Relaxed structures from a DFT study of these cases:
- Mo(CO)6 adsorbed on a full inhibitor layer of butylphosphonic acid (bound by BuPO3H2 → PC4H10O3* + ½ H2; 5.9 per nm²) on bare Mo(110)
- the reaction [C4H10O3P]* + Mo(CO)6 → [C4H10O3P]Mo(CO)5* + CO at a full inhibitor layer of butylphosphonic acid (bound by BuPO3H2 → PC4H10O3* + ½ H2; 5.9 per nm²) on bare Mo(110)
- the reaction Mo(CO)6 → Mo(CO)5* + CO* at a full inhibitor layer of butylphosphonic acid (bound by BuPO3H2 → PC4H10O3* + ½ H2; 5.9 per nm²) on bare Mo(110)
- Mo(CO)6 adsorbed on a full inhibitor layer of butylphosphonic acid (bound by BuPO3H2 → PC4H10O3* + ½ H2; 5.9 per nm²), less one molecule per cell, on bare Mo(110)
- the reaction [C4H10O3P]* + Mo(CO)6 → [C4H10O3P]Mo(CO)5* + CO at a full inhibitor layer of butylphosphonic acid (bound by BuPO3H2 → PC4H10O3* + ½ H2; 5.9 per nm²), less one molecule per cell, on bare Mo(110)
- the reaction Mo(CO)6 → Mo(CO)5* + CO* at a full inhibitor layer of butylphosphonic acid (bound by BuPO3H2 → PC4H10O3* + ½ H2; 5.9 per nm²), less one molecule per cell, on bare Mo(110)

They can include metastable forms and reference structures, such as a clean host or a free molecule. Learned potentials proposed many of the starting structures, and made any amorphous part.

A slab (C42H90Mo89O33P9), relaxed in r2SCAN+rVV10 with the first 44 atoms held:
263
Lattice="12.9631 0 0 -6.1003 11.8623 0 0 0 32.5" pbc="T T F"
Mo 6.482 0 6
Mo 9.15 0.539 6
Mo 11.819 1.078 6
Mo 1.525 1.618 6
Mo 4.194 2.157 6
Mo 6.863 2.696 6
Mo 9.532 3.235 6
Mo -0.762 3.774 6
Mo 1.906 4.314 6
Mo 4.575 4.853 6
Mo 7.244 5.392 6
Mo -3.05 5.931 6
Mo -0.381 6.47 6
Mo 2.288 7.01 6
Mo 4.957 7.549 6
Mo 7.625 8.088 6
Mo -2.669 8.627 6
Mo 0 9.166 6
Mo 2.669 9.706 6
Mo 5.338 10.245 6
Mo -4.957 10.784 6
Mo -2.288 11.323 6
Mo 0 0 8.223
Mo 2.669 0.539 8.223
Mo 5.338 1.078 8.223
Mo 8.007 1.618 8.223
Mo 10.676 2.157 8.223
Mo 0.381 2.696 8.223
Mo 3.05 3.235 8.223
Mo 5.719 3.774 8.223
Mo 8.388 4.314 8.223
Mo -1.906 4.853 8.223
Mo 0.763 5.392 8.223
Mo 3.431 5.931 8.223
Mo 6.1 6.47 8.223
Mo 8.769 7.01 8.223
Mo -1.525 7.549 8.223
Mo 1.144 8.088 8.223
Mo 3.813 8.627 8.223
Mo 6.482 9.166 8.223
Mo -3.813 9.706 8.223
Mo -1.144 10.245 8.223
Mo 1.525 10.784 8.223
Mo 4.194 11.323 8.223
Mo 9.525 3.234 10.448
Mo 7.246 5.381 10.444
Mo -0.399 6.467 10.437
Mo 2.285 6.99 10.44
Mo -2.673 8.621 10.449
Mo 2.669 9.72 10.434
Mo 5.351 10.252 10.44
Mo -2.293 11.342 10.429
Mo 6.488 0.002 10.454
Mo 9.146 0.532 10.484
Mo 11.82 1.085 10.45
Mo 1.53 1.624 10.453
Mo 4.203 2.167 10.466
Mo 6.86 2.692 10.465
Mo -0.764 3.769 10.454
Mo 1.909 4.315 10.481
Mo 4.57 4.855 10.461
Mo -3.047 5.932 10.476
Mo 4.965 7.548 10.452
Mo 7.63 8.098 10.451
Mo -0.004 9.159 10.453
Mo -4.961 10.783 10.478
Mo 1.115 8.068 12.516
Mo 3.848 8.641 12.492
Mo -1.132 10.244 12.511
Mo 2.68 0.594 12.62
Mo 5.327 1.059 12.631
Mo 8.035 1.551 12.596
Mo 10.686 2.177 12.617
Mo 0.382 2.658 12.644
Mo 3.023 3.302 12.607
Mo 5.741 3.787 12.628
Mo -1.948 4.904 12.582
Mo 0.729 5.408 12.593
Mo 6.09 6.484 12.551
Mo 8.762 7.018 12.583
Mo -3.805 9.721 12.598
Mo 4.204 11.311 12.614
Mo -6.065 11.827 12.577
Mo 8.393 4.253 12.651
Mo 3.447 5.945 12.702
Mo -1.511 7.562 12.749
Mo 6.469 9.145 12.734
Mo 1.523 10.734 12.714
O -1.173 9.091 14.406
O 7.845 0.162 14.51
O 3.718 7.68 14.496
O 6.192 7.715 14.54
O 1.317 9.14 14.513
O 6.741 10.516 14.479
O 3.126 4.717 14.589
O -1.839 6.287 14.612
O 2.805 1.143 14.749
O 10.799 2.399 14.736
O 0.672 5.218 14.743
O 5.288 0.911 14.838
O 0.334 2.365 14.794
O 5.807 3.83 14.788
O 8.326 3.784 14.768
O 8.685 6.8 14.765
O -3.808 9.974 14.826
O 4.137 11.423 14.839
P 0.029 9.301 15.345
H 2.631 7.203 15.393
P 4.947 7.949 15.402
H 4.679 10.185 15.396
H -0.214 11.512 15.39
H 1.631 0.653 15.528
H -0.46 4.7 15.527
P 1.987 5.162 15.517
H 7.624 6.15 15.487
P -5.089 10.458 15.516
P 8.968 0.056 15.552
P 4.039 1.273 15.643
H 9.654 2.061 15.563
P -0.921 2.619 15.604
H 4.731 3.298 15.57
P 7.087 4.063 15.602
P -2.969 6.726 15.553
H -3.032 8.886 15.573
O 4.87 9.371 15.993
O -0.06 10.704 15.99
O 1.138 0.011 16.142
O -0.969 4.077 16.149
O 7.099 5.528 16.112
O 2.238 6.588 16.091
O 9.126 1.457 16.197
O 4.162 2.712 16.199
O -2.737 8.131 16.182
H -0.325 7.29 16.576
H 4.626 5.974 16.7
H 1.558 3.221 16.828
H 9.594 4.731 16.797
C 0.048 8.284 16.833
H 7.276 8.494 16.753
H 2.286 9.938 16.808
H 11.605 0.67 16.898
H 6.698 2.116 16.901
C 4.931 6.996 16.931
H -2.547 11.176 16.921
C 1.918 4.227 17.045
C 7.659 9.481 17.012
C 2.662 10.93 17.05
C 11.969 1.673 17.133
C 7.03 3.13 17.136
C 9.934 5.735 17.052
H 1.101 8.137 17.071
C 3.921 0.313 17.161
H 5.974 6.916 17.233
H 2.963 4.107 17.336
H -1.983 5.614 17.341
H -4.269 9.307 17.325
H 0.044 1.54 17.443
H 3.703 10.776 17.354
H 4.955 0.18 17.49
H 8.067 3.032 17.463
H 3.094 7.746 17.84
H -1.689 9.13 17.832
H 5.17 3.901 17.949
H 0.113 5.052 17.922
H 5.865 10.267 17.943
H 2.095 1.124 18.009
H 10.15 2.5 17.98
H 8.117 6.487 17.973
H 0.865 11.684 17.99
C 4.138 7.576 18.105
C -0.657 8.871 18.062
C 1.156 4.883 18.195
C 9.166 6.332 18.231
C 6.919 10.116 18.186
C 1.926 11.57 18.222
C 3.131 0.946 18.305
C 11.182 2.31 18.278
C 6.204 3.742 18.266
H 8.418 0.714 18.393
H 1.589 5.863 18.411
H 4.552 8.549 18.381
H -0.162 9.8 18.354
H -5.624 11.106 18.387
H -1.345 3.282 18.526
H 6.608 4.725 18.523
H -3.384 7.314 18.476
H 3.562 1.922 18.55
H -1.083 6.946 18.917
H 3.819 5.651 19.005
H 10.773 0.434 19.237
H 5.845 1.848 19.214
H 0.848 3.005 19.191
H 8.881 4.428 19.192
C -0.635 7.895 19.231
H 6.659 8.249 19.227
C 4.209 6.632 19.299
H 1.756 9.72 19.327
H -3.383 10.939 19.28
C 1.212 4.007 19.441
C 7.045 9.252 19.437
C 3.158 0.048 19.536
C 11.191 1.411 19.508
C 6.219 2.84 19.494
C 9.257 5.423 19.453
H 0.403 7.659 19.494
C 2.092 10.75 19.498
H 5.26 6.461 19.562
H 2.256 3.875 19.748
H -2.652 5.281 19.717
H 8.108 9.115 19.672
H 3.159 10.675 19.739
H 12.229 1.216 19.805
H 7.258 2.685 19.809
H -1.899 11.702 19.805
H -2.4 8.681 20.212
H -0.634 4.747 20.302
H 2.395 7.292 20.279
H 9.381 2.194 20.403
H 4.364 3.54 20.37
H 7.44 6.1 20.423
H 5.265 9.991 20.429
H 1.385 0.858 20.485
C 3.452 7.143 20.512
C -1.365 8.425 20.457
H 0.271 11.421 20.46
C 0.403 4.568 20.598
C 6.327 9.843 20.641
C 2.431 0.652 20.729
C 10.42 1.997 20.681
C 5.407 3.387 20.657
C 8.499 5.961 20.657
C 1.341 11.354 20.675
H -0.885 9.325 20.845
H 7.794 0.504 20.886
H 0.811 5.522 20.944
H 3.845 8.103 20.854
H 6.745 10.816 20.909
H 2.888 1.597 21.032
H 10.854 2.945 21.007
H 5.796 4.351 20.995
H 8.895 6.929 20.972
H 3.513 6.439 21.346
H -1.387 7.684 21.26
H 0.391 3.877 21.443
H 10.412 1.318 21.537
H 5.417 2.705 21.51
H 8.567 5.28 21.508
H 6.406 9.191 21.514
H 1.463 10.758 21.579
H -3.654 11.843 21.59
O 1.282 8.365 22.564
O 2.851 4.061 22.862
O -1.67 5.057 23.167
C 1.195 7.5 23.307
C 2.18 4.745 23.487
C -0.704 5.364 23.696
Mo 1.013 5.966 24.654
C 2.714 6.611 25.608
C -0.115 7.187 25.863
C 0.811 4.437 26.016
O 3.664 6.976 26.127
O -0.74 7.865 26.537
O 0.701 3.586 26.768

A slab (C42H90Mo89O33P9), relaxed in r2SCAN+rVV10 with the first 44 atoms held:
263
Lattice="12.9631 0 0 -6.1003 11.8623 0 0 0 32.5" pbc="T T F"
Mo 6.482 0 6
Mo 9.15 0.539 6
Mo 11.819 1.078 6
Mo 1.525 1.618 6
Mo 4.194 2.157 6
Mo 6.863 2.696 6
Mo 9.532 3.235 6
Mo -0.762 3.774 6
Mo 1.906 4.314 6
Mo 4.575 4.853 6
Mo 7.244 5.392 6
Mo -3.05 5.931 6
Mo -0.381 6.47 6
Mo 2.288 7.01 6
Mo 4.957 7.549 6
Mo 7.625 8.088 6
Mo -2.669 8.627 6
Mo 0 9.166 6
Mo 2.669 9.706 6
Mo 5.338 10.245 6
Mo -4.957 10.784 6
Mo -2.288 11.323 6
Mo 0 0 8.223
Mo 2.669 0.539 8.223
Mo 5.338 1.078 8.223
Mo 8.007 1.618 8.223
Mo 10.676 2.157 8.223
Mo 0.381 2.696 8.223
Mo 3.05 3.235 8.223
Mo 5.719 3.774 8.223
Mo 8.388 4.314 8.223
Mo -1.906 4.853 8.223
Mo 0.763 5.392 8.223
Mo 3.431 5.931 8.223
Mo 6.1 6.47 8.223
Mo 8.769 7.01 8.223
Mo -1.525 7.549 8.223
Mo 1.144 8.088 8.223
Mo 3.813 8.627 8.223
Mo 6.482 9.166 8.223
Mo -3.813 9.706 8.223
Mo -1.144 10.245 8.223
Mo 1.525 10.784 8.223
Mo 4.194 11.323 8.223
Mo 4.56 4.851 10.445
Mo 7.244 5.374 10.437
Mo 2.28 7.002 10.446
Mo 7.631 8.093 10.444
Mo 2.666 9.725 10.423
Mo 5.351 10.248 10.442
Mo -2.291 11.331 10.44
Mo 6.493 0.012 10.463
Mo 9.162 0.549 10.476
Mo 11.823 1.082 10.457
Mo 1.523 1.62 10.451
Mo 4.193 2.156 10.457
Mo 6.856 2.688 10.476
Mo 9.522 3.229 10.466
Mo -0.763 3.771 10.452
Mo 1.91 4.316 10.478
Mo -3.038 5.936 10.466
Mo -0.384 6.478 10.455
Mo 4.958 7.542 10.453
Mo -2.668 8.625 10.453
Mo -0.01 9.16 10.463
Mo -4.962 10.777 10.479
Mo 6.096 6.453 12.523
Mo 3.827 8.638 12.489
Mo 2.672 0.57 12.618
Mo 5.324 1.048 12.63
Mo 10.71 2.168 12.623
Mo 3.014 3.301 12.592
Mo 5.686 3.777 12.602
Mo 8.411 4.263 12.607
Mo -1.941 4.894 12.583
Mo 0.746 5.412 12.587
Mo 8.779 7.006 12.566
Mo 1.142 8.111 12.581
Mo -3.809 9.701 12.606
Mo -1.109 10.223 12.555
Mo 1.518 10.823 12.589
Mo 4.212 11.311 12.612
Mo -6.069 11.802 12.584
Mo 8.005 1.618 12.688
Mo 0.388 2.651 12.655
Mo 3.444 5.951 12.738
Mo -1.526 7.55 12.744
Mo 6.472 9.121 12.723
O 3.756 7.498 14.376
O 6.23 7.61 14.479
O -1.201 9.012 14.463
O 6.7 10.447 14.487
O 8.164 3.254 14.594
O 3.114 4.711 14.613
O -1.825 6.239 14.603
O 1.732 11.832 14.555
O 2.775 0.9 14.747
O 8.672 6.588 14.733
O 5.267 0.732 14.831
O 0.356 2.316 14.797
O 10.809 2.317 14.768
O 5.696 3.696 14.763
O 0.674 5.247 14.757
O 1.226 8.526 14.795
O -3.862 9.879 14.84
O 4.138 11.246 14.815
P 4.947 7.754 15.317
H 7.723 5.793 15.415
H 4.667 9.978 15.364
H -0.117 11.251 15.412
H 4.608 3.144 15.528
P 7.027 3.704 15.521
H -0.43 4.662 15.508
P 1.983 5.167 15.543
P -2.984 6.615 15.535
H 1.958 7.333 15.547
H -3.143 8.79 15.546
P -0.049 9.032 15.481
P -5.145 10.361 15.535
H 1.605 0.524 15.558
P 4.012 1.081 15.626
H 9.736 1.846 15.591
P -0.898 2.571 15.612
P 2.883 11.72 15.564
O 4.828 9.156 15.953
O 0.036 10.483 16.038
O 4.057 2.539 16.149
O -0.945 4.036 16.129
O 7.272 5.132 16.065
O 9.204 1.24 16.228
O 2.209 6.579 16.164
O -2.841 8.029 16.158
O -5.014 11.768 16.18
H 4.618 5.745 16.548
H 6.586 1.763 16.827
H 1.589 3.185 16.805
H 9.636 4.607 16.78
C 4.993 6.738 16.801
H -0.512 7.11 16.82
H 7.207 8.383 16.754
H 2.329 9.719 16.793
H 11.657 0.63 16.924
H -2.554 11.003 16.929
C 9.941 5.623 17.034
H 6.049 6.591 17.027
C -0.163 8.121 17.039
C 7.595 9.365 17.018
C 2.7 10.71 17.048
C 6.948 2.769 17.051
C 1.934 4.19 17.051
C 3.92 0.142 17.157
C 12.004 1.64 17.151
H 2.982 4.068 17.329
H -1.981 5.539 17.349
H 0.887 7.995 17.32
H -4.333 9.187 17.328
H 3.743 10.562 17.345
H 7.988 2.646 17.358
H 4.957 0.007 17.474
H 0.078 1.53 17.474
H 3.263 7.599 17.796
H 5.129 3.59 17.911
H 8.08 6.341 17.904
H 2.105 0.977 18.003
H 10.165 2.465 17.959
H 0.122 4.95 17.972
C 4.293 7.332 18.027
H -1.936 8.938 17.989
H 5.798 10.11 17.978
H 0.911 11.474 18.007
C 6.17 3.42 18.194
C 1.173 4.801 18.228
C 9.122 6.191 18.194
C -0.891 8.744 18.228
C 6.862 9.995 18.2
C 1.967 11.325 18.237
C 3.138 0.789 18.3
C 11.191 2.273 18.28
H 4.793 8.257 18.318
H 6.602 4.401 18.414
H 7.254 11 18.38
H 8.486 0.45 18.452
H 3.579 1.761 18.54
H -1.342 3.244 18.54
H 1.584 5.789 18.454
H -3.447 7.172 18.473
H -0.438 9.711 18.466
H 3.872 5.405 18.879
H 8.792 4.275 19.109
H 10.745 0.401 19.24
H 5.805 1.559 19.207
H 0.895 2.913 19.222
C 4.305 6.358 19.197
H -1.222 6.848 19.187
H 6.719 8.124 19.265
H 1.695 9.446 19.257
H -3.384 10.786 19.275
C 6.217 2.547 19.443
C 9.183 5.257 19.398
C -0.811 7.83 19.447
C 11.17 1.376 19.511
C 1.272 3.913 19.463
H 5.339 6.133 19.482
C 7.049 9.151 19.458
C 2.102 10.441 19.474
C -2.947 11.758 19.534
H 7.264 2.37 19.718
H 2.328 3.775 19.724
H 10.232 5.088 19.668
H 0.24 7.65 19.705
H 8.12 9.077 19.682
H 3.166 10.287 19.69
H 12.201 1.173 19.827
H -1.908 11.549 19.816
H 2.508 7.128 20.127
H 9.352 2.173 20.379
H 4.423 3.326 20.378
H -0.541 4.619 20.419
H 7.369 5.949 20.367
C 3.539 6.886 20.398
H -2.593 8.589 20.419
H 1.368 0.706 20.458
H 5.237 9.784 20.461
H 0.353 11.221 20.489
C 5.472 3.146 20.627
C 8.422 5.784 20.605
C 2.41 0.499 20.716
C 10.388 1.98 20.669
C 0.517 4.475 20.658
C -1.545 8.388 20.657
C 6.31 9.716 20.66
C 1.41 11.032 20.694
H 3.995 7.8 20.789
H 5.907 4.103 20.926
H 8.832 6.738 20.945
H 6.657 10.723 20.903
H 7.966 0.121 20.98
H 2.864 1.444 21.025
H 10.821 2.933 20.979
H 0.916 5.446 20.958
H -1.098 9.328 20.99
H 3.506 6.152 21.206
H 8.465 5.084 21.443
H 10.376 1.317 21.534
H 5.5 2.482 21.493
H 0.574 3.806 21.52
H -1.517 7.692 21.497
H 6.449 9.09 21.544
H 1.466 10.361 21.553
H -3.687 11.69 21.577
O 1.205 7.632 22.565
O 4.239 10.953 22.839
O 5.77 6.62 22.924
C 2.085 7.865 23.258
C 4.023 10.006 23.442
C 4.984 7.23 23.486
Mo 3.61 8.331 24.551
C 3.169 6.658 25.664
C 2.266 9.424 25.656
C 5.101 8.841 25.871
O 2.921 5.728 26.28
O 1.522 10.036 26.268
O 5.924 9.129 26.608

A slab (C38H80Mo89O30P8), relaxed in r2SCAN+rVV10 with the first 44 atoms held:
245
Lattice="12.9631 0 0 -6.1003 11.8623 0 0 0 32.5" pbc="T T F"
Mo 6.482 0 6
Mo 9.15 0.539 6
Mo 11.819 1.078 6
Mo 1.525 1.618 6
Mo 4.194 2.157 6
Mo 6.863 2.696 6
Mo 9.532 3.235 6
Mo -0.762 3.774 6
Mo 1.906 4.314 6
Mo 4.575 4.853 6
Mo 7.244 5.392 6
Mo -3.05 5.931 6
Mo -0.381 6.47 6
Mo 2.288 7.01 6
Mo 4.957 7.549 6
Mo 7.625 8.088 6
Mo -2.669 8.627 6
Mo 0 9.166 6
Mo 2.669 9.706 6
Mo 5.338 10.245 6
Mo -4.957 10.784 6
Mo -2.288 11.323 6
Mo 0 0 8.223
Mo 2.669 0.539 8.223
Mo 5.338 1.078 8.223
Mo 8.007 1.618 8.223
Mo 10.676 2.157 8.223
Mo 0.381 2.696 8.223
Mo 3.05 3.235 8.223
Mo 5.719 3.774 8.223
Mo 8.388 4.314 8.223
Mo -1.906 4.853 8.223
Mo 0.763 5.392 8.223
Mo 3.431 5.931 8.223
Mo 6.1 6.47 8.223
Mo 8.769 7.01 8.223
Mo -1.525 7.549 8.223
Mo 1.144 8.088 8.223
Mo 3.813 8.627 8.223
Mo 6.482 9.166 8.223
Mo -3.813 9.706 8.223
Mo -1.144 10.245 8.223
Mo 1.525 10.784 8.223
Mo 4.194 11.323 8.223
Mo 4.57 4.865 10.421
Mo 7.242 5.376 10.438
Mo 2.287 7.01 10.436
Mo 4.952 7.55 10.445
Mo 7.632 8.091 10.43
Mo -2.666 8.62 10.444
Mo 5.348 10.246 10.44
Mo -2.285 11.328 10.444
Mo 6.491 0.01 10.491
Mo 9.155 0.53 10.501
Mo 11.815 1.08 10.466
Mo 1.526 1.613 10.452
Mo 4.199 2.152 10.453
Mo 6.88 2.7 10.487
Mo 9.525 3.228 10.488
Mo -0.76 3.767 10.45
Mo 1.896 4.316 10.464
Mo 9.916 5.912 10.462
Mo -0.392 6.474 10.452
Mo -0.002 9.165 10.476
Mo 2.668 9.722 10.467
Mo -4.955 10.794 10.454
Mo 5.727 3.826 12.52
Mo 8.786 6.977 12.49
Mo 2.726 0.602 12.595
Mo 5.259 1.122 12.644
Mo 0.424 2.661 12.63
Mo 2.997 3.303 12.57
Mo -1.903 4.878 12.585
Mo 0.733 5.434 12.614
Mo 3.483 5.917 12.587
Mo 6.026 6.455 12.575
Mo 1.148 8.089 12.564
Mo 3.807 8.613 12.595
Mo 6.561 9.104 12.555
Mo -3.869 9.711 12.609
Mo -1.143 10.283 12.553
Mo 4.265 11.286 12.636
Mo 6.87 11.796 12.635
Mo 8.066 1.576 12.675
Mo 10.738 2.191 12.671
Mo 8.365 4.309 12.746
Mo -1.585 7.549 12.737
Mo 1.465 10.792 12.753
O 5.51 2.627 14.403
O 6.413 7.821 14.39
O -1.365 8.961 14.405
O 3.289 4.852 14.531
O 8.478 5.862 14.488
O 7.905 0.054 14.626
O 8.024 2.935 14.57
O -1.986 6.113 14.597
O 1.139 9.14 14.567
O 0.571 2.432 14.83
O 0.842 5.429 14.841
O 3.999 8.432 14.828
O -3.855 9.95 14.79
O 4.247 11.334 14.751
O 2.476 0.633 14.921
O 10.99 2.408 14.868
O -5.902 11.505 14.944
H 1.834 1.415 14.951
H -0.49 11.331 15.149
P 6.684 3.016 15.318
H 7.022 5.131 15.316
P -0.182 9.255 15.333
P 9.673 6.243 15.395
H 3.028 7.48 15.433
P 5.39 8.275 15.446
H -3.581 8.47 15.413
P -4.477 11.2 15.381
P 2.226 5.39 15.496
H 6.063 10.378 15.536
H -0.181 4.726 15.632
P 3.02 11.719 15.555
P -0.694 2.638 15.671
H 9.888 1.818 15.751
O 6.523 4.486 15.872
O -0.42 10.708 15.918
O 2.567 6.808 16.044
O -3.503 7.668 16.002
O 5.866 9.592 16.126
O 9.365 1.189 16.345
O -0.676 4.083 16.256
H -0.463 7.215 16.405
H 6.65 0.984 16.46
H 5.034 6.185 16.494
H 2.442 9.617 16.496
H 9.497 4.207 16.57
C 6.553 2.019 16.789
H 4.399 2.268 16.814
H 1.881 3.427 16.801
C 5.44 7.142 16.824
C -0.176 8.205 16.778
H 11.956 0.62 16.862
C 9.704 5.237 16.88
C 2.819 10.553 16.907
C 2.268 4.427 17.014
H 6.51 6.986 17
H 0.867 8.11 17.091
C -0.676 1.619 17.151
H 3.334 4.312 17.237
H -2.215 5.237 17.197
H 3.859 10.359 17.195
H -3.108 10.855 17.201
C -4.16 11.166 17.153
H 0.376 1.537 17.442
H 7.404 2.228 17.438
H 1.927 0.341 17.498
C 5.228 2.216 17.529
H -2.098 8.713 17.638
H 7.997 9.251 17.733
H 7.77 5.47 17.841
H 4.73 0.173 17.944
H 0.501 5.26 17.932
H 3.715 7.846 17.918
H 0.975 11.118 17.879
H 10.455 2.349 18.041
C -1.054 8.637 17.954
H 6.903 10.588 17.995
H 5.251 3.173 18.063
C 8.824 5.663 18.058
C 4.767 7.622 18.108
C -5.012 10.293 18.067
C 2.032 11.018 18.129
C 1.543 5.071 18.198
H 8.928 6.74 18.226
C 11.484 2.142 18.341
H -0.748 9.63 18.301
H 8.479 0.15 18.435
H 1.996 6.046 18.41
H 5.238 8.552 18.444
C 4.971 1.077 18.512
H -1.055 3.09 18.688
H -1.214 6.643 18.723
H 4.43 5.635 18.854
H 2.933 1.652 18.986
H 1.858 9.055 18.997
H 11.064 0.181 19.101
H 5.891 0.852 19.055
C -0.935 7.635 19.097
H 1.217 3.203 19.209
H 9.084 3.836 19.161
C 4.871 6.574 19.21
C 9.228 4.908 19.323
C 2.187 10.056 19.301
H 5.929 6.36 19.396
H 0.117 7.554 19.394
C 11.474 1.127 19.478
C 3.864 1.398 19.499
C 1.587 4.207 19.452
H 10.304 5.044 19.487
C -4.565 10.391 19.519
H 3.249 9.957 19.553
H -3.508 10.114 19.598
H -0.457 0.912 19.781
H 2.627 4.077 19.769
H -4.629 11.434 19.848
H -2.846 8.009 20.042
H 4.131 2.262 20.114
H 7.558 8.474 20.089
H 3.658 0.559 20.166
O 7.135 2.544 20.228
H -0.282 4.89 20.314
H 3.134 7.212 20.339
C -1.786 7.981 20.306
H 0.338 10.593 20.3
H 9.623 1.757 20.405
C 7.551 9.514 20.429
H 6.509 9.849 20.427
H 7.398 5.178 20.462
C 4.195 7.006 20.503
C 1.404 10.504 20.527
C 0.769 4.781 20.599
C 8.472 5.344 20.568
C 10.667 1.593 20.682
H -1.52 8.959 20.715
H 8.625 6.405 20.776
H 1.135 5.769 20.89
H 4.65 7.919 20.896
H 1.751 11.483 20.87
H 11.057 2.537 21.074
H -1.663 7.243 21.103
C 6.784 2.39 21.309
H 4.268 6.237 21.274
H 8.808 4.786 21.445
H 1.511 9.803 21.358
H 10.689 0.859 21.49
H 0.815 4.14 21.481
H 7.907 9.532 21.461
O -1.422 11.263 22.456
O 3.499 3.745 22.587
C 5.218 0.373 22.726
C 4.455 3.165 22.829
Mo 6.172 2.118 23.237
C 7.9 1.062 23.596
O 8.857 0.464 23.779
C 7.096 3.869 23.792
O 7.604 4.844 24.103
C 5.571 1.838 25.189
O 5.234 1.686 26.27
